Relaxed structures: Fm-3m HfO2(110) on Fm-3m ZrO2(110)

1 cell of HfO2(110) on 1 of ZrO2(110), with [1-10] along [1-10]; the film is strained by +0.9% and +0.9% in the plane and −0.6% along its normal. The learned potential PET-MAD placed the film on the substrate, for up to three pairs of terminations. DFT then relaxed up to 6 Å on each side of the interface, with the rest of the substrate held and the rest of the film rigid, and the same atoms of each slab alone.

The interface (11 Hf, 44 O and 11 Zr atoms), relaxed in r2SCAN+rVV10:
66
Lattice="3.5926 0 0 0 5.0807 0 0 0 51.2" pbc="T T F"
O 1.797 1.227 6.812
O 1.796 3.863 6.811
Zr 0.001 5.079 7.075
Zr 1.798 2.539 8.465
O 0.001 1.272 8.648
O 0.002 3.796 8.647
O 1.797 1.271 10.442
O 1.797 3.819 10.442
Zr 0 0 10.515
O 0 1.27 12.23
Zr 1.796 2.54 12.23
O 0 3.811 12.23
Zr 0 0 14.027
O 1.796 1.27 14.027
O 1.796 3.811 14.027
O 0 1.27 15.823
Zr 1.796 2.54 15.823
O 0 3.811 15.823
Zr 0 0 17.619
O 1.796 1.27 17.619
O 1.796 3.811 17.619
O 0 1.27 19.416
Zr 1.796 2.54 19.416
O 0 3.811 19.416
O 1.796 1.083 21.212
O 1.796 3.626 21.225
Zr 3.592 5.054 21.208
O 3.592 1.449 23.007
Zr 1.795 2.521 23.02
O 0 3.992 23.026
O 1.795 1.03 24.825
O 1.797 3.56 24.829
Zr 3.591 5.052 24.82
O 3.59 1.48 26.631
Hf 1.793 2.519 26.621
O 0.002 4.014 26.617
O 1.794 1.029 28.413
O 1.798 3.573 28.394
Hf 3.589 5.064 28.401
O 3.591 1.441 30.183
Hf 1.794 2.526 30.196
O 0 3.97 30.174
O 1.795 1.216 31.968
O 1.795 3.765 31.968
Hf 3.591 5.031 31.968
O 3.591 1.225 33.738
Hf 1.795 2.49 33.738
O 3.591 3.756 33.738
O 1.795 1.216 35.508
O 1.795 3.765 35.508
Hf 3.591 5.031 35.508
O 3.591 1.225 37.278
Hf 1.795 2.49 37.278
O 3.591 3.756 37.278
O 1.795 1.216 39.047
O 1.795 3.765 39.048
Hf 3.591 5.031 39.048
Hf 1.794 2.49 40.746
O 0 1.228 40.82
O 0 3.755 40.819
O 1.797 1.201 42.588
O 1.797 3.77 42.587
Hf 0.001 5.029 42.762
Hf 1.797 2.487 44.141
O 0 1.275 44.397
O 3.592 3.704 44.395

The strained slab of Fm-3m HfO2(110) alone (11 Hf and 22 O atoms), relaxed in r2SCAN+rVV10:
33
Lattice="3.5926 0 0 0 5.0807 0 0 0 32" pbc="T T F"
O 3.59 0.918 7.044
O 3.59 3.33 7.101
Hf 1.794 2.044 7.372
Hf 3.59 4.642 8.641
O 1.794 0.711 8.886
O 1.793 3.299 8.925
O 3.589 4.046 10.699
O 3.59 1.529 10.846
Hf 1.794 2.528 10.877
O 1.794 1.221 12.546
O 1.794 3.771 12.547
Hf 3.59 5.036 12.547
O 3.59 1.23 14.317
Hf 1.794 2.496 14.317
O 3.59 3.762 14.316
O 1.794 1.221 16.086
O 1.794 3.771 16.087
Hf 3.59 5.036 16.087
O 3.59 1.23 17.857
Hf 1.794 2.496 17.857
O 3.59 3.762 17.856
O 1.794 1.221 19.626
O 1.794 3.771 19.627
Hf 3.59 5.036 19.627
Hf 1.793 2.496 21.325
O 3.591 1.234 21.398
O 3.591 3.76 21.398
O 1.795 1.207 23.167
O 1.795 3.776 23.166
Hf 3.592 5.035 23.34
Hf 1.795 2.493 24.72
O 3.591 1.281 24.976
O 3.591 3.71 24.974
